Relaxed structures: P63/mcm Hf5Ge3(10-10) on Pbam Ca2SnO4(010)

2 cells of Hf5Ge3(10-10) on 5 of Ca2SnO4(010), with [0001] along [100]; the film is strained by +4.5% and +3.0% in the plane and −2.3% along its normal. The learned potential PET-MAD placed the film on the substrate, for up to three pairs of terminations. DFT then relaxed up to 6 Å on each side of the interface, with the rest of the substrate held and the rest of the film rigid, and the same atoms of each slab alone.

The interface (40 Ca, 24 Ge, 40 Hf, 80 O and 20 Sn atoms), relaxed in r2SCAN+rVV10:
204
Lattice="0 5.7479 0 -16.3396 0 0 0 0 44.8" pbc="T T F"
O -14.706 0.706 6.542
O -11.438 0.706 6.542
O -8.17 0.706 6.542
O -4.902 0.706 6.542
O -1.634 0.706 6.542
Ca -13.071 2.175 6.545
Ca -9.803 2.175 6.545
Ca -6.535 2.175 6.545
Ca -3.267 2.175 6.545
Ca 0.001 2.175 6.545
O -14.706 3.589 7.521
O -11.438 3.589 7.521
O -8.17 3.589 7.521
O -4.902 3.589 7.521
O -1.634 3.589 7.521
Ca -13.071 5.294 7.67
Ca -9.803 5.294 7.67
Ca -6.535 5.294 7.67
Ca -3.267 5.294 7.67
Ca 0.001 5.294 7.67
O -13.072 1.556 8.99
O -9.804 1.556 8.99
O -6.537 1.556 8.99
O -3.269 1.556 8.99
O -0.001 1.556 8.99
Sn -14.706 2.86 9.426
Sn -11.438 2.86 9.426
Sn -8.17 2.86 9.426
Sn -4.902 2.86 9.426
Sn -1.634 2.86 9.426
O -13.072 4.165 9.9
O -9.804 4.165 9.9
O -6.536 4.165 9.9
O -3.268 4.165 9.9
O 0 4.165 9.9
Ca -13.072 0.403 11.183
Ca -9.804 0.403 11.183
Ca -6.536 0.403 11.183
Ca -3.268 0.403 11.183
Ca 0 0.403 11.183
O -14.706 2.088 11.295
O -11.438 2.088 11.295
O -8.17 2.088 11.295
O -4.902 2.088 11.295
O -1.634 2.088 11.295
O -14.706 4.962 12.394
O -11.438 4.962 12.394
O -8.17 4.962 12.394
O -4.902 4.962 12.394
O -1.634 4.962 12.394
Ca -13.072 3.277 12.506
Ca -9.804 3.277 12.506
Ca -6.536 3.277 12.506
Ca -3.268 3.277 12.506
Ca 0 3.277 12.506
O -13.072 1.305 13.789
O -9.804 1.305 13.789
O -6.536 1.305 13.789
O -3.268 1.305 13.789
O 0 1.305 13.789
Sn -14.706 0 14.265
Sn -11.438 0 14.265
Sn -8.17 0 14.265
Sn -4.902 0 14.265
Sn -1.634 0 14.265
O -13.072 4.443 14.74
O -9.804 4.443 14.74
O -6.536 4.443 14.74
O -3.268 4.443 14.74
O 0 4.443 14.74
Ca -13.072 2.471 16.023
Ca -9.804 2.471 16.023
Ca -6.536 2.471 16.023
Ca -3.268 2.471 16.023
Ca 0 2.471 16.023
O -14.706 0.786 16.135
O -11.438 0.786 16.135
O -8.17 0.786 16.135
O -4.902 0.786 16.135
O -1.634 0.786 16.135
O -14.706 3.66 17.234
O -11.438 3.66 17.234
O -8.17 3.66 17.234
O -4.902 3.66 17.234
O -1.634 3.66 17.234
Ca -13.072 5.345 17.346
Ca -9.804 5.345 17.346
Ca -6.536 5.345 17.346
Ca -3.268 5.345 17.346
Ca 0 5.345 17.346
O -13.072 1.569 18.63
O -9.804 1.569 18.63
O -6.536 1.569 18.63
O -3.268 1.569 18.63
O 0 1.569 18.63
Sn -14.706 2.874 19.105
Sn -11.438 2.874 19.105
Sn -8.17 2.874 19.105
Sn -4.902 2.874 19.105
Sn -1.634 2.874 19.105
O -16.337 4.185 19.613
O -13.062 4.182 19.617
O -9.809 4.19 19.573
O -6.544 4.175 19.598
O -3.263 4.191 19.583
Ca -9.773 0.368 20.904
Ca -6.528 0.366 20.921
Ca -3.294 0.399 20.902
Ca -13.046 0.451 20.895
Ca -0.017 0.451 20.889
O -4.91 2.07 20.938
O -1.653 2.104 20.949
O -14.688 2.104 20.95
O -11.396 2.104 20.981
O -8.19 2.064 20.97
Ca -0.001 3.361 22.049
Ca -6.533 3.211 22.13
Ca -13.05 3.368 22.076
O -4.932 4.849 22.199
O -8.182 4.874 22.19
O -14.686 5 22.162
O -11.405 4.999 22.239
Ca -9.817 3.246 22.315
Ca -3.255 3.279 22.258
O -1.625 4.947 22.283
O -3.362 1.263 23.118
O -0.062 1.42 23.1
O -13.049 1.44 23.205
O -6.453 1.234 23.258
O -9.663 1.276 23.488
Sn -14.765 0.425 23.876
Sn -8.022 0.086 24.033
Sn -4.857 0.152 24.003
Sn -11.459 0.372 23.987
Sn -1.689 0.386 23.958
O -10.803 3.316 25.145
O -2.567 3.313 25.168
O -7.779 2.053 25.732
O -13.783 4.462 25.949
O -15.936 1.939 25.955
Hf -9.749 2.144 26.35
Hf -1.589 2.117 26.43
Hf -11.814 4.545 26.434
Hf -3.603 4.593 26.379
Hf -14.872 0.36 26.874
Hf -6.824 0.417 26.91
Hf -6.724 3.263 27.034
Hf -14.865 3.232 27.148
Ge -4.354 1.778 27.33
Ge -12.475 1.68 27.404
Ge -0.934 4.763 27.445
Ge -9.122 4.728 27.484
Ge -5.136 4.791 28.843
Ge -8.323 1.895 28.914
Ge -0.154 1.803 28.973
Ge -13.308 4.771 28.971
Hf -10.783 0.403 29.224
Hf -2.636 0.414 29.179
Hf -10.869 3.271 29.173
Hf -2.671 3.289 29.155
Hf -5.723 1.867 29.826
Hf -13.906 1.837 29.857
Hf -15.888 4.703 29.871
Hf -7.689 4.763 29.891
Ge -11.736 1.842 31.512
Hf -8.865 1.808 31.514
Ge -3.566 1.842 31.512
Hf -0.695 1.808 31.514
Hf -12.775 4.717 31.513
Ge -9.908 4.686 31.513
Hf -4.606 4.717 31.513
Ge -1.738 4.686 31.513
Hf -13.908 1.834 33.177
Hf -5.738 1.834 33.177
Hf -15.907 4.691 33.179
Hf -7.737 4.691 33.179
Hf -10.822 0.39 33.778
Hf -2.652 0.39 33.778
Hf -10.821 3.264 33.786
Hf -2.652 3.264 33.786
Ge -8.336 1.821 34.129
Ge -0.167 1.821 34.129
Ge -13.306 4.705 34.127
Ge -5.136 4.705 34.127
Ge -12.425 1.826 35.638
Ge -4.255 1.826 35.638
Ge -9.22 4.702 35.638
Ge -1.05 4.702 35.638
Hf -14.908 0.389 35.966
Hf -6.738 0.389 35.966
Hf -14.909 3.263 35.959
Hf -6.739 3.263 35.959
Hf -9.82 1.827 36.503
Hf -1.651 1.827 36.503
Hf -11.828 4.699 36.507
Hf -3.658 4.699 36.507
Hf -13.331 1.839 38.167
Hf -5.161 1.839 38.167
Hf -8.322 4.702 38.17
Hf -0.152 4.702 38.17
Ge -16.013 1.829 38.275
Ge -7.843 1.829 38.275
Ge -13.809 4.702 38.27
Ge -5.639 4.702 38.27

The strained slab of P63/mcm Hf5Ge3(10-10) alone (24 Ge and 40 Hf atoms), relaxed in r2SCAN+rVV10:
64
Lattice="0 5.7479 0 -16.3396 0 0 0 0 25.6" pbc="T T F"
Hf -9.657 1.856 7.027
Hf -1.487 1.856 7.027
Hf -11.972 4.734 7.027
Hf -3.802 4.734 7.027
Ge -12.419 1.858 7.304
Ge -4.249 1.858 7.304
Ge -9.21 4.732 7.305
Ge -1.04 4.732 7.305
Hf -14.899 0.421 7.409
Hf -6.73 0.421 7.409
Hf -14.9 3.295 7.411
Hf -6.73 3.295 7.412
Ge -8.263 1.856 9.305
Ge -0.093 1.856 9.305
Ge -13.366 4.733 9.304
Ge -5.196 4.733 9.304
Hf -10.814 0.421 9.505
Hf -2.644 0.421 9.505
Hf -10.814 3.295 9.498
Hf -2.645 3.295 9.498
Hf -13.8 1.859 10.069
Hf -5.63 1.859 10.069
Hf -15.998 4.731 10.071
Hf -7.828 4.731 10.071
Hf -8.858 1.839 11.854
Hf -0.689 1.839 11.854
Ge -11.729 1.873 11.853
Ge -3.559 1.873 11.853
Hf -12.769 4.748 11.853
Ge -9.901 4.717 11.853
Hf -4.599 4.748 11.853
Ge -1.732 4.717 11.853
Hf -13.902 1.865 13.517
Hf -5.732 1.865 13.517
Hf -15.9 4.722 13.519
Hf -7.73 4.722 13.519
Hf -10.815 0.421 14.118
Hf -2.645 0.421 14.118
Hf -10.815 3.295 14.127
Hf -2.645 3.295 14.127
Ge -8.33 1.853 14.469
Ge -0.16 1.853 14.469
Ge -13.299 4.736 14.467
Ge -5.129 4.736 14.467
Ge -12.418 1.857 15.978
Ge -4.249 1.857 15.978
Ge -9.213 4.733 15.978
Ge -1.043 4.733 15.978
Hf -14.902 0.42 16.306
Hf -6.732 0.42 16.306
Hf -14.902 3.294 16.299
Hf -6.732 3.294 16.299
Hf -9.814 1.858 16.843
Hf -1.644 1.858 16.843
Hf -11.821 4.73 16.847
Hf -3.651 4.73 16.847
Hf -13.324 1.87 18.507
Hf -5.154 1.87 18.507
Hf -8.316 4.733 18.51
Hf -0.146 4.733 18.51
Ge -16.006 1.86 18.615
Ge -7.836 1.86 18.615
Ge -13.803 4.733 18.61
Ge -5.633 4.733 18.61

The interface (40 Ca, 24 Ge, 40 Hf, 80 O and 20 Sn atoms), relaxed in r2SCAN+rVV10:
204
Lattice="0 5.7479 0 -16.3396 0 0 0 0 44.8" pbc="T T F"
O -14.706 0.706 6.638
O -11.438 0.706 6.638
O -8.17 0.706 6.638
O -4.902 0.706 6.638
O -1.634 0.706 6.638
Ca -13.071 2.175 6.641
Ca -9.803 2.175 6.641
Ca -6.535 2.175 6.641
Ca -3.267 2.175 6.641
Ca 0.001 2.175 6.641
O -14.706 3.589 7.618
O -11.438 3.589 7.618
O -8.17 3.589 7.618
O -4.902 3.589 7.618
O -1.634 3.589 7.618
Ca -13.071 5.294 7.766
Ca -9.803 5.294 7.766
Ca -6.535 5.294 7.766
Ca -3.267 5.294 7.766
Ca 0.001 5.294 7.766
O -13.072 1.556 9.086
O -9.804 1.556 9.086
O -6.537 1.556 9.086
O -3.269 1.556 9.086
O -0.001 1.556 9.086
Sn -14.706 2.86 9.523
Sn -11.438 2.86 9.523
Sn -8.17 2.86 9.523
Sn -4.902 2.86 9.523
Sn -1.634 2.86 9.523
O -13.072 4.165 9.996
O -9.804 4.165 9.996
O -6.536 4.165 9.996
O -3.268 4.165 9.996
O 0 4.165 9.996
Ca -13.072 0.403 11.279
Ca -9.804 0.403 11.279
Ca -6.536 0.403 11.279
Ca -3.268 0.403 11.279
Ca 0 0.403 11.279
O -14.706 2.088 11.391
O -11.438 2.088 11.391
O -8.17 2.088 11.391
O -4.902 2.088 11.391
O -1.634 2.088 11.391
O -14.706 4.962 12.49
O -11.438 4.962 12.49
O -8.17 4.962 12.49
O -4.902 4.962 12.49
O -1.634 4.962 12.49
Ca -13.072 3.277 12.602
Ca -9.804 3.277 12.602
Ca -6.536 3.277 12.602
Ca -3.268 3.277 12.602
Ca 0 3.277 12.602
O -13.072 1.305 13.885
O -9.804 1.305 13.885
O -6.536 1.305 13.885
O -3.268 1.305 13.885
O 0 1.305 13.885
Sn -14.706 0 14.361
Sn -11.438 0 14.361
Sn -8.17 0 14.361
Sn -4.902 0 14.361
Sn -1.634 0 14.361
O -13.072 4.443 14.836
O -9.804 4.443 14.836
O -6.536 4.443 14.836
O -3.268 4.443 14.836
O 0 4.443 14.836
Ca -13.072 2.471 16.119
Ca -9.804 2.471 16.119
Ca -6.536 2.471 16.119
Ca -3.268 2.471 16.119
Ca 0 2.471 16.119
O -14.706 0.786 16.231
O -11.438 0.786 16.231
O -8.17 0.786 16.231
O -4.902 0.786 16.231
O -1.634 0.786 16.231
O -14.706 3.66 17.33
O -11.438 3.66 17.33
O -8.17 3.66 17.33
O -4.902 3.66 17.33
O -1.634 3.66 17.33
Ca -13.072 5.345 17.442
Ca -9.804 5.345 17.442
Ca -6.536 5.345 17.442
Ca -3.268 5.345 17.442
Ca 0 5.345 17.442
O -13.072 1.569 18.726
O -9.804 1.569 18.726
O -6.536 1.569 18.726
O -3.268 1.569 18.726
O 0 1.569 18.726
Sn -14.706 2.874 19.201
Sn -11.438 2.874 19.201
Sn -8.17 2.874 19.201
Sn -4.902 2.874 19.201
Sn -1.634 2.874 19.201
O -16.316 4.195 19.654
O -13.084 4.175 19.678
O -9.807 4.18 19.686
O -6.538 4.189 19.687
O -3.267 4.173 19.678
Ca -13.081 0.398 20.871
Ca -3.271 0.422 20.915
Ca -16.329 0.386 20.975
Ca -9.769 0.398 21.007
Ca -6.553 0.403 21.006
O -4.896 2.092 21.047
O -14.707 2.083 21.068
O -11.469 2.063 21.069
O -8.169 2.099 21.052
O -1.587 2.111 21.071
Ca -13.093 3.324 22.149
O -11.485 4.954 22.107
O -1.654 4.994 22.122
Ca -3.232 3.303 22.218
Ca -9.776 3.267 22.341
Ca -6.516 3.282 22.294
O -4.879 4.915 22.257
O -14.666 4.983 22.328
O -8.099 4.902 22.422
Ca -0.013 3.232 22.479
O -6.546 1.284 23.246
O -3.279 1.294 23.203
O -9.758 1.185 23.284
O -0.006 1.125 23.454
Sn -1.702 0.183 23.928
Sn -4.923 0.316 23.94
O -13.613 1.98 23.873
Sn -11.342 0.039 23.983
Sn -14.695 0.133 24.183
Sn -8.152 0.259 24.203
O -1.208 3.951 24.515
O -9.98 4.239 24.479
O -6.085 3.472 25.309
O -3.63 3.389 25.638
O -12.143 3.775 25.665
Hf -13.065 2.021 25.78
Ge -2.29 0.662 26.419
Hf -1.8 3.563 26.364
Hf -10.203 3.725 26.399
Ge -10.517 0.981 26.476
Ge -15.393 3.223 26.478
Ge -7.528 3.459 26.533
Hf -4.989 2.157 26.587
Hf -4.894 4.926 26.583
Hf -13.344 4.991 26.741
Hf -7.91 0.609 27.284
Hf -16.068 0.795 27.517
Ge -5.635 0.637 28.931
Ge -3.698 3.505 28.881
Ge -11.933 3.562 28.898
Hf -10.972 0.584 28.981
Hf -2.738 0.605 28.983
Ge -13.786 0.751 28.996
Hf -6.57 3.523 29.009
Hf -14.81 3.596 29.021
Hf -7.738 0.665 30.634
Hf -9.753 3.533 30.593
Hf -1.553 3.508 30.594
Hf -15.921 0.697 30.663
Hf -12.816 2.1 31.224
Hf -4.646 2.1 31.224
Hf -12.814 4.975 31.215
Hf -4.645 4.975 31.215
Ge -10.334 0.658 31.596
Ge -2.164 0.658 31.596
Ge -15.299 3.547 31.595
Ge -7.13 3.547 31.595
Ge -14.42 0.659 33.048
Ge -6.251 0.659 33.048
Ge -11.215 3.547 33.048
Ge -3.045 3.547 33.048
Hf -8.733 2.101 33.417
Hf -0.564 2.101 33.417
Hf -8.732 4.975 33.428
Hf -0.562 4.975 33.428
Hf -11.831 0.667 34.01
Hf -3.661 0.667 34.01
Hf -13.808 3.532 34.01
Hf -5.638 3.532 34.01
Hf -14.944 0.657 35.686
Ge -9.682 0.668 35.685
Hf -6.774 0.657 35.686
Ge -1.513 0.668 35.685
Ge -15.954 3.535 35.685
Hf -10.692 3.548 35.685
Ge -7.784 3.535 35.685
Hf -2.522 3.548 35.685
Hf -11.833 0.667 37.369
Hf -3.663 0.667 37.369
Hf -13.811 3.542 37.374
Hf -5.641 3.542 37.374
Hf -8.739 2.103 37.908
Hf -0.569 2.103 37.908
Hf -8.731 4.976 37.901
Hf -0.562 4.976 37.901
Ge -14.448 0.67 38.364
Ge -6.279 0.67 38.364
Ge -11.191 3.539 38.362
Ge -3.021 3.539 38.362

The strained slab of P63/mcm Hf5Ge3(10-10) alone (24 Ge and 40 Hf atoms), relaxed in r2SCAN+rVV10:
64
Lattice="0 5.7479 0 -16.3396 0 0 0 0 25.6" pbc="T T F"
Ge -10.262 0.352 6.779
Ge -2.092 0.352 6.78
Ge -15.155 3.229 6.782
Ge -6.985 3.229 6.782
Hf -12.709 1.791 7.216
Hf -4.538 1.791 7.217
Hf -12.709 4.665 7.224
Hf -4.54 4.665 7.224
Hf -15.831 0.355 7.733
Hf -7.662 0.355 7.735
Hf -9.588 3.228 7.725
Hf -1.418 3.227 7.726
Ge -13.674 0.359 9.434
Hf -10.773 0.357 9.449
Ge -5.504 0.358 9.434
Hf -2.604 0.357 9.45
Ge -11.741 3.224 9.432
Ge -3.571 3.224 9.432
Hf -14.642 3.227 9.45
Hf -6.471 3.228 9.451
Hf -15.811 0.358 11.121
Hf -7.641 0.358 11.121
Hf -9.606 3.229 11.12
Hf -1.436 3.228 11.12
Hf -12.708 1.79 11.702
Hf -4.538 1.79 11.702
Hf -12.707 4.665 11.693
Hf -4.537 4.665 11.693
Ge -10.226 0.348 12.074
Ge -2.056 0.348 12.074
Ge -15.191 3.237 12.073
Ge -7.022 3.237 12.073
Ge -14.312 0.349 13.526
Ge -6.143 0.349 13.526
Ge -11.107 3.237 13.526
Ge -2.937 3.237 13.526
Hf -8.626 1.791 13.895
Hf -0.456 1.791 13.895
Hf -8.624 4.665 13.906
Hf -0.454 4.665 13.906
Hf -11.723 0.357 14.488
Hf -3.553 0.357 14.488
Hf -13.7 3.222 14.488
Hf -5.53 3.222 14.488
Hf -14.836 0.347 16.164
Hf -6.666 0.347 16.164
Ge -9.575 0.358 16.163
Ge -1.405 0.358 16.163
Ge -15.846 3.225 16.163
Hf -10.584 3.237 16.163
Ge -7.677 3.225 16.163
Hf -2.414 3.237 16.163
Hf -11.725 0.357 17.847
Hf -3.555 0.357 17.847
Hf -13.703 3.232 17.852
Hf -5.533 3.232 17.852
Hf -8.631 1.793 18.386
Hf -0.461 1.793 18.386
Hf -8.623 4.666 18.379
Hf -0.454 4.666 18.379
Ge -14.341 0.36 18.842
Ge -6.171 0.36 18.842
Ge -11.083 3.229 18.84
Ge -2.913 3.229 18.84
